Relaxed surfaces of MnFe3Ga (P21/m)

Miller indices refer to the conventional cell with roughly a = 4.7 Å, b = 4.1 Å, c = 6.3 Å, beta = 102.8°. A slab's termination, or an adsorbate's site, needn't be the most stable one. Unless it was free, the lattice is the bulk crystal's, which may come from another functional.

A (001) slab (12 Fe, 4 Ga and 4 Mn atoms, net moment 45.1 μB), relaxed in r2SCAN:
20
Lattice="4.1822 0 0 0 4.7824 0 0 0 26.3043" pbc="T T F"
Fe 3.137 1.975 7.439
Ga 1.046 3.383 7.766
Fe 3.137 4.453 8.425
Mn 1.046 1.047 8.977
Fe 3.137 2.459 9.7
Fe 1.046 3.653 10.392
Mn 3.137 0.259 10.9
Fe 1.046 1.532 11.585
Ga 3.137 2.84 12.162
Fe 1.046 4.197 12.801
Fe 3.137 0.585 13.503
Ga 1.046 1.943 14.142
Fe 3.137 3.25 14.719
Mn 1.046 4.523 15.404
Fe 3.137 1.13 15.913
Fe 1.046 2.323 16.604
Mn 3.137 3.736 17.327
Fe 1.046 0.33 17.879
Ga 3.137 1.4 18.538
Fe 1.046 2.808 18.866

A (010) slab (18 Fe, 6 Ga and 6 Mn atoms, net moment 69.2 μB), relaxed in r2SCAN:
30
Lattice="4.7824 0 0 -1.38 6.3094 0 0 0 24.7355" pbc="T T F"
Mn 3.75 3.803 7.033
Ga 1.52 5.065 6.964
Fe 0.734 0.173 7.232
Fe 3.292 1.211 7.234
Fe 1.29 2.546 7.209
Fe 0.127 4.8 9.142
Mn -0.295 2.237 9.231
Fe 2.264 3.522 9.216
Fe 2.771 5.943 9.198
Ga 1.935 1.034 9.332
Fe 1.158 2.704 11.336
Mn 3.731 3.99 11.298
Ga 1.482 5.19 11.278
Fe 0.628 0.281 11.351
Fe 3.299 1.44 11.368
Mn -0.329 2.319 13.438
Fe 2.245 3.606 13.399
Fe 0.103 4.869 13.368
Fe 2.774 6.029 13.384
Ga 1.92 1.12 13.457
Ga 1.467 5.275 15.404
Fe 0.631 0.367 15.537
Fe 1.138 2.787 15.519
Mn 3.698 4.072 15.505
Fe 3.275 1.509 15.594
Fe 2.112 3.763 17.527
Fe 0.11 5.099 17.502
Fe 2.669 6.137 17.503
Mn -0.347 2.506 17.703
Ga 1.882 1.244 17.772

A (100) slab (18 Fe, 6 Ga and 6 Mn atoms, net moment 69.9 μB), relaxed in r2SCAN with the first 10 atoms held:
30
Lattice="4.1822 0 0 0 6.4585 0 0 0 27.7397" pbc="T T F"
Fe 3.137 4.046 11.812
Ga 1.046 5.791 12.209
Ga 3.137 1.689 12.668
Fe 1.046 3.435 13.066
Fe 3.137 5.744 13.622
Fe 1.046 1.177 14.094
Mn 3.137 3.344 14.597
Mn 1.046 5.158 14.953
Fe 3.137 0.866 15.455
Fe 1.046 2.759 15.928
Fe 3.137 3.079 7.255
Ga 1.046 4.673 7.579
Ga 3.137 0.654 7.95
Fe 1.046 2.328 8.365
Fe 3.137 4.814 8.919
Fe 1.046 0.119 9.391
Mn 3.137 2.339 9.883
Mn 1.046 4.13 10.283
Fe 3.137 6.319 10.793
Fe 1.046 1.735 11.23
Fe 3.137 5.062 16.488
Ga 1.046 0.342 16.841
Ga 3.137 2.741 17.343
Fe 1.046 4.486 17.787
Fe 3.137 0.296 18.257
Fe 1.046 2.122 18.672
Mn 3.137 4.404 19.381
Mn 1.046 6.247 19.817
Fe 3.137 1.835 20.045
Fe 1.046 3.407 20.553

A (10-3) slab (30 Fe, 10 Ga and 10 Mn atoms, net moment 116.8 μB), relaxed in r2SCAN:
50
Lattice="4.1822 0 0 0 14.4208 0 0 0 22.9553" pbc="T T F"
Mn 1.046 5.177 6.9
Ga 1.046 7.923 6.986
Fe 1.046 2.455 7.075
Ga 3.137 12.136 7.212
Fe 1.046 13.582 7.217
Mn 3.137 0.873 7.307
Fe 1.046 10.675 7.28
Fe 3.137 9.302 7.427
Fe 3.137 3.698 7.566
Fe 3.137 6.583 7.675
Mn 1.046 0.894 9.125
Ga 1.046 3.723 9.223
Fe 1.046 9.323 9.219
Fe 1.046 12.306 9.161
Fe 1.046 6.478 9.369
Fe 3.137 13.712 9.367
Mn 3.137 10.822 9.461
Fe 3.137 2.284 9.579
Fe 3.137 5.093 9.551
Ga 3.137 8.001 9.672
Ga 1.046 13.775 11.178
Fe 1.046 8.015 11.335
Mn 1.046 10.924 11.266
Fe 1.046 5.092 11.434
Fe 3.137 0.818 11.498
Fe 1.046 2.222 11.457
Fe 3.137 12.368 11.522
Fe 3.137 9.445 11.621
Mn 3.137 6.536 11.69
Ga 3.137 3.685 11.777
Ga 1.046 9.459 13.283
Fe 1.046 0.755 13.377
Fe 1.046 12.367 13.404
Mn 1.046 6.638 13.494
Fe 1.046 3.747 13.589
Fe 3.137 10.982 13.586
Fe 3.137 8.137 13.736
Ga 3.137 13.737 13.732
Mn 3.137 2.145 13.83
Fe 3.137 5.153 13.794
Fe 1.046 10.877 15.28
Fe 1.046 13.762 15.389
Fe 1.046 8.158 15.528
Mn 1.046 2.166 15.648
Fe 3.137 3.878 15.739
Ga 1.046 5.324 15.743
Fe 3.137 6.785 15.675
Fe 3.137 0.585 15.88
Ga 3.137 9.537 15.969
Mn 3.137 12.282 16.055

A (112) slab (30 Fe, 10 Ga and 10 Mn atoms, net moment 117 μB), relaxed in r2SCAN:
50
Lattice="6.3532 0 0 -1.8858 9.577 0 0 0 22.7844" pbc="T T F"
Mn 3.923 1.344 7.064
Ga 2.117 3.129 7.058
Fe -1.193 6.858 7.161
Mn 1.027 8.125 7.163
Fe 1.255 0.601 7.335
Fe 4.409 4.239 7.26
Fe 0.434 5.112 7.308
Ga 2.759 6.241 7.291
Fe 3.626 8.796 7.279
Fe -0.226 2.564 7.521
Fe 2.326 4.64 9.226
Mn -0.927 8.466 9.222
Fe 3.201 0.081 9.263
Ga 5.634 0.797 9.256
Fe 1.615 1.902 9.35
Fe 3.97 2.823 9.264
Fe 0.729 6.541 9.265
Mn 4.586 5.801 9.372
Fe 2.925 7.766 9.373
Ga -0.057 3.934 9.559
Fe 4.303 4.152 11.319
Mn 2.638 6.124 11.338
Ga 0.973 8.059 11.29
Fe 1.169 0.469 11.354
Fe -0.444 2.256 11.354
Mn 1.829 3.453 11.447
Fe -1.442 7.321 11.431
Fe 3.299 9.108 11.43
Ga 3.495 1.518 11.494
Fe 0.164 5.425 11.465
Ga 4.524 5.643 13.225
Fe 1.543 1.811 13.412
Mn -0.119 3.776 13.412
Fe 2.852 7.675 13.435
Fe 3.739 3.036 13.519
Fe 0.497 6.754 13.52
Ga -1.166 8.78 13.528
Fe 1.267 9.496 13.521
Mn 5.395 1.111 13.562
Fe 2.141 4.937 13.558
Fe 4.693 7.013 15.263
Fe 3.213 8.976 15.45
Fe 0.841 0.781 15.506
Ga 1.709 3.336 15.494
Fe 4.033 4.465 15.476
Fe 0.059 5.338 15.524
Mn 3.441 1.452 15.621
Fe 5.661 2.719 15.624
Ga 2.351 6.448 15.727
Mn 0.545 8.233 15.72

A (21-1) slab (30 Fe, 10 Ga and 10 Mn atoms, net moment 115.3 μB), relaxed in r2SCAN:
50
Lattice="7.6944 0 0 -2.2902 7.9769 0 0 0 22.7104" pbc="T T F"
Mn 3.428 1.841 7.044
Ga 5.252 6.562 7.041
Ga 1.91 5.901 7.06
Mn 6.028 2.686 7.207
Fe -0.512 5.051 7.217
Fe 5.498 0.05 7.318
Fe 0.366 1.07 7.443
Fe 1.355 3.435 7.375
Fe 3.896 4.428 7.39
Fe 0.02 7.473 7.416
Fe -0.07 3.053 9.218
Mn 5.651 4.693 9.18
Fe 3.565 6.271 9.207
Fe 1.701 7.919 9.17
Ga 2.027 1.475 9.265
Mn 0.658 5.535 9.345
Fe -1.413 7.176 9.32
Fe 4.607 2.344 9.408
Fe 2.709 3.909 9.359
Ga 6.551 0.774 9.466
Mn 0.256 7.573 11.228
Fe 6.245 2.762 11.279
Ga 4.303 4.319 11.316
Fe 2.248 5.914 11.276
Fe 4.946 6.799 11.306
Fe 0.458 1.177 11.404
Fe 3.156 2.063 11.435
Ga 1.101 3.658 11.394
Fe -0.841 5.214 11.431
Mn 5.149 0.404 11.483
Ga -1.147 7.203 13.244
Fe 0.797 5.633 13.302
Fe 6.817 0.801 13.39
Mn 4.746 2.442 13.365
Fe 2.695 4.068 13.351
Ga 3.377 6.502 13.446
Fe 3.703 0.058 13.541
Fe 1.839 1.706 13.504
Mn -0.247 3.283 13.53
Fe 5.474 4.924 13.492
Fe 5.384 0.504 15.295
Fe 1.508 3.549 15.32
Fe 4.049 4.542 15.335
Fe 5.038 6.907 15.267
Fe -0.093 7.927 15.392
Fe 5.916 2.926 15.494
Mn -0.624 5.291 15.503
Ga 0.152 1.415 15.669
Ga 3.495 2.076 15.651
Mn 1.976 6.136 15.666

A (10-2) slab (24 Fe, 8 Ga and 8 Mn atoms, net moment 93.1 μB), relaxed in r2SCAN with the first 16 atoms held:
40
Lattice="4.1822 0 0 0 10.3344 0 0 0 25.4035" pbc="T T F"
Ga 3.137 4.949 10.659
Fe 1.046 3.441 10.806
Fe 3.137 2.077 11.106
Ga 1.046 0.569 11.252
Fe 3.137 9.606 11.813
Mn 1.046 8.152 11.852
Fe 1.046 5.335 12.407
Fe 3.137 6.73 12.424
Fe 1.046 2.459 13.018
Mn 3.137 3.912 12.98
Ga 3.137 1.161 13.579
Fe 1.046 9.987 13.725
Fe 3.137 8.624 14.026
Ga 1.046 7.116 14.172
Fe 3.137 5.819 14.733
Mn 1.046 4.365 14.771
Mn 3.137 1.372 7.13
Fe 1.046 9.919 7.394
Ga 3.137 8.522 7.583
Fe 1.046 7.165 7.919
Ga 1.046 4.358 8.102
Fe 3.137 5.844 8.284
Mn 1.046 1.718 8.824
Fe 3.137 3.204 8.962
Fe 3.137 0.16 9.405
Fe 1.046 9.075 9.533
Fe 1.046 6.209 10.092
Mn 3.137 7.696 10.062
Fe 3.137 2.969 15.302
Fe 1.046 1.576 15.377
Mn 3.137 0.086 15.899
Fe 1.046 8.915 15.967
Fe 1.046 6.121 16.541
Ga 3.137 7.487 16.769
Fe 3.137 4.811 16.907
Ga 1.046 3.467 17.261
Fe 3.137 2.087 17.462
Mn 1.046 0.523 17.731
Fe 1.046 8.105 18.177
Fe 3.137 9.507 18.255

A (011) slab (18 Fe, 6 Ga and 6 Mn atoms, net moment 69.9 μB), relaxed in r2SCAN:
30
Lattice="4.7824 0 0 -1.38 7.5696 0 0 0 24.2124" pbc="T T F"
Mn -0.091 3.536 7.195
Ga 1.6 7.279 7.306
Fe 0.562 0.825 7.955
Fe 2.3 4.719 8.016
Fe 3.179 1.887 8.466
Fe 0.092 5.759 8.552
Fe 1.157 2.858 9.278
Fe 2.816 6.705 9.392
Mn 3.714 3.934 9.958
Ga 1.934 0.305 10.078
Ga 1.454 4.946 10.627
Mn 4.454 1.334 10.738
Fe -0.751 6.091 11.431
Fe 2.249 2.401 11.477
Fe 1.896 7.061 12.055
Fe 0.126 3.457 12.157
Fe 1.154 0.547 12.736
Fe 2.774 4.427 12.781
Mn 3.73 1.614 13.475
Ga 0.568 5.572 13.585
Ga 1.469 2.644 14.135
Mn 3.091 6.584 14.254
Fe 3.989 3.813 14.82
Fe 2.245 0.09 14.934
Fe 0.224 1.062 15.747
Fe 1.931 4.759 15.661
Fe -0.277 5.799 16.197
Fe 2.84 2.124 16.258
Ga 0.423 3.239 16.906
Mn 2.113 6.982 17.017

A (11-1) slab (24 Fe, 8 Ga and 8 Mn atoms, net moment 92.6 μB), relaxed in r2SCAN:
40
Lattice="6.3532 0 0 2.5612 6.6951 0 0 0 25.6875" pbc="T T F"
Mn 3.388 4.326 7.123
Fe 7.73 6.548 7.563
Fe 7.284 4.156 7.908
Fe 3.165 1.67 7.972
Ga 5.379 5.885 8.108
Ga 6.995 1.704 8.338
Fe 5.112 3.562 8.953
Fe 3.069 5.92 9.089
Fe 4.834 1.209 9.537
Mn 2.637 3.419 9.623
Mn 7.062 5.405 10.103
Fe 2.44 0.868 10.259
Fe 6.736 2.884 10.659
Fe 4.601 5.175 10.829
Ga 6.479 0.38 11.305
Ga 4.332 2.788 11.461
Fe 2.398 4.661 11.908
Fe 4.043 0.284 12.013
Fe 1.988 2.26 12.372
Mn 6.26 4.474 12.609
Mn 4.348 6.434 13.078
Fe 6.059 1.953 13.315
Fe 4.004 3.928 13.674
Fe 8.21 6.247 13.779
Ga 3.715 1.425 14.226
Ga 1.568 3.832 14.383
Fe 6.008 5.733 14.858
Fe 1.311 1.329 15.029
Fe 5.607 3.344 15.428
Mn 3.546 5.503 15.585
Mn 5.41 0.794 16.064
Fe 3.213 3.004 16.15
Fe 7.539 4.987 16.599
Fe 2.935 0.651 16.735
Ga 1.052 2.509 17.349
Ga 5.229 5.023 17.58
Fe 4.882 2.543 17.715
Fe 0.763 0.057 17.78
Fe 2.878 4.36 18.125
Mn 7.22 6.582 18.565

A (11-2) slab (30 Fe, 10 Ga and 10 Mn atoms, net moment 116.5 μB), relaxed in r2SCAN:
50
Lattice="6.3532 0 0 -0.1919 8.2969 0 0 0 26.4587" pbc="T T F"
Fe 6.168 4.221 7.364
Fe 1.583 2.126 7.907
Fe 1.447 6.171 7.909
Ga 3.325 0.024 8.237
Mn 3.508 4.144 8.165
Mn 5.346 1.986 8.417
Ga 5.365 6.274 8.638
Fe 0.824 8.28 9.141
Fe 1.138 4.136 9.183
Fe 3.064 6.238 9.626
Fe 3.124 2.031 9.743
Fe 5.135 0.007 10.134
Fe 5.18 4.095 10.174
Ga 0.673 2.092 10.477
Mn 0.742 6.177 10.67
Mn 2.761 4.161 11.047
Ga 2.618 8.181 11.175
Fe 4.64 6.238 11.449
Fe 4.717 2.05 11.539
Fe 0.424 0.026 11.932
Fe 0.433 4.028 12.08
Fe 2.42 2.041 12.534
Fe 2.432 6.154 12.636
Ga 4.421 4.213 12.922
Mn 4.307 8.229 13.089
Mn -0.052 6.202 13.37
Ga 0.026 1.92 13.537
Fe 1.823 8.276 13.823
Fe 2.027 4.093 13.924
Fe 4.014 2.106 14.379
Fe 4.023 6.108 14.527
Fe 6.083 4.083 14.92
Fe 5.968 8.192 15.009
Ga 1.637 6.25 15.283
Mn 1.686 1.972 15.411
Mn 3.513 8.254 15.788
Ga 3.773 4.041 15.982
Fe 5.62 2.038 16.284
Fe 5.665 6.126 16.324
Fe 1.323 4.103 16.716
Fe 1.191 8.192 16.833
Fe 3.309 1.998 17.276
Fe 3.431 6.15 17.317
Ga 5.243 8.156 17.821
Mn 5.454 4.147 18.041
Ga 1.122 6.109 18.222
Mn 0.939 1.989 18.294
Fe 2.808 8.259 18.549
Fe 2.864 4.008 18.552
Fe 4.632 1.913 19.095

A (12-3) slab (48 Fe, 16 Ga and 16 Mn atoms, net moment 186.5 μB), relaxed in r2SCAN:
80
Lattice="8.2991 0 0 -1.8138 10.2804 0 0 0 24.8498" pbc="T T F"
Mn 2.089 1.105 7.098
Mn 4.251 3.05 7.197
Ga 0.12 3.167 7.24
Fe 4.147 7.088 7.179
Fe 2.536 9.428 7.186
Ga 6.223 0.946 7.361
Fe 2.198 5.074 7.377
Fe 6.407 5.064 7.361
Fe -0.029 7.022 7.417
Fe 6.451 9.359 7.42
Fe 4.312 5.232 8.62
Ga 0.398 9.295 8.571
Fe 0.057 1.054 8.73
Fe 6.361 3.07 8.668
Mn 2.194 7.312 8.655
Fe 4.145 0.937 8.791
Fe 2.113 3.063 8.758
Fe 0.161 5.151 8.766
Ga 6.184 7.165 8.771
Mn 4.348 9.126 8.808
Fe 6.294 1.117 10.133
Mn 4.258 3.159 10.119
Ga 2.306 5.208 10.13
Fe 6.533 9.321 10.068
Fe 2.081 1.088 10.192
Fe 0.147 7.205 10.21
Ga -0.02 3.054 10.318
Mn 6.309 5.078 10.269
Fe 4.24 7.095 10.324
Fe 2.23 9.228 10.289
Ga 4.256 1.091 11.581
Fe 0.176 5.219 11.596
Fe 6.411 7.33 11.565
Mn 4.415 9.332 11.609
Fe 2.148 3.09 11.686
Fe 2.202 7.247 11.694
Mn -0.028 0.967 11.777
Fe 6.238 3 11.785
Fe 4.181 5.09 11.779
Ga 0.113 9.253 11.776
Fe 2.142 1.13 13.071
Fe 0.085 3.22 13.065
Mn 6.351 5.253 13.073
Ga 4.396 7.247 13.073
Fe 4.175 3.13 13.164
Mn 0.093 7.168 13.241
Fe 2.307 9.253 13.156
Fe 6.147 1 13.253
Ga 2.067 5.128 13.268
Fe 6.397 9.17 13.285
Ga 6.342 3.166 14.531
Fe 0.269 9.405 14.526
Mn 0.014 1.141 14.581
Fe 2.279 7.272 14.561
Fe 4.362 9.295 14.64
Ga 4.017 1.012 14.719
Mn 2.064 3.061 14.731
Fe 0.029 5.102 14.717
Fe 4.242 5.131 14.657
Fe 6.275 7.179 14.781
Mn 0.161 7.374 16.042
Fe 6.162 1.069 16.084
Fe 4.21 3.156 16.092
Fe 6.266 5.166 16.12
Fe 2.178 5.282 16.059
Ga 6.624 9.335 16.079
Fe 2.011 0.988 16.23
Fe -0.039 3.15 16.182
Mn 2.315 9.188 16.195
Ga 4.111 7.205 16.278
Fe 6.357 7.141 17.43
Fe 4.538 9.478 17.433
Fe 4.125 1.145 17.472
Fe -0.085 1.155 17.489
Ga 0.099 5.274 17.489
Ga 6.203 3.052 17.609
Mn 2.072 3.169 17.653
Fe 1.973 7.072 17.664
Fe 0.362 9.412 17.671
Mn 4.234 5.115 17.751

A (012) slab (30 Fe, 10 Ga and 10 Mn atoms, net moment 115.6 μB), relaxed in r2SCAN with the first 19 atoms held:
50
Lattice="4.7824 0 0 -1.38 10.4772 0 0 0 26.7368" pbc="T T F"
Fe 2.248 8.003 11.026
Ga 2.867 0.171 11.06
Ga 1.915 3.168 11.56
Fe 1.154 5.813 11.595
Fe 0.117 8.769 12.041
Fe 0.631 1.014 12.177
Mn -0.322 3.893 12.522
Mn 3.724 6.584 12.616
Fe 2.771 9.464 12.962
Fe 3.285 1.708 13.098
Fe 2.248 4.664 13.544
Ga 1.487 7.31 13.579
Fe 1.154 2.474 14.113
Ga 0.535 10.306 14.079
Fe 0.117 5.43 14.56
Fe -0.749 8.152 14.696
Mn 4.46 0.555 15.041
Mn 3.724 3.245 15.135
Fe 2.771 6.125 15.48
Fe 0.595 7.795 7.298
Mn 1.207 0.047 7.399
Mn 0.41 2.929 7.555
Fe -0.603 5.696 8.085
Fe 3.184 8.413 8.083
Ga 2.876 3.483 8.427
Fe 3.659 0.849 8.479
Ga 1.885 6.454 8.977
Fe 1.142 9.172 9.119
Fe 1.495 1.62 9.467
Fe 0.671 4.339 9.667
Mn -0.325 7.249 10.017
Mn -1.064 9.922 10.114
Fe 4.15 2.303 10.425
Fe 3.283 5.045 10.542
Fe 1.904 8.874 15.639
Fe 2.268 1.322 16.095
Ga 1.484 3.988 16.122
Ga 0.567 6.942 16.569
Fe -0.229 9.598 16.622
Fe 0.159 2.064 17.077
Fe 3.978 4.849 17.163
Mn 3.091 7.658 17.477
Mn 2.368 10.414 17.771
Fe 2.819 2.755 18.045
Fe 1.947 5.522 18.265
Fe 0.886 8.456 18.547
Ga 1.416 0.56 18.662
Ga 0.436 3.654 18.936
Fe -0.325 6.29 19.044
Fe 3.527 8.907 19.488
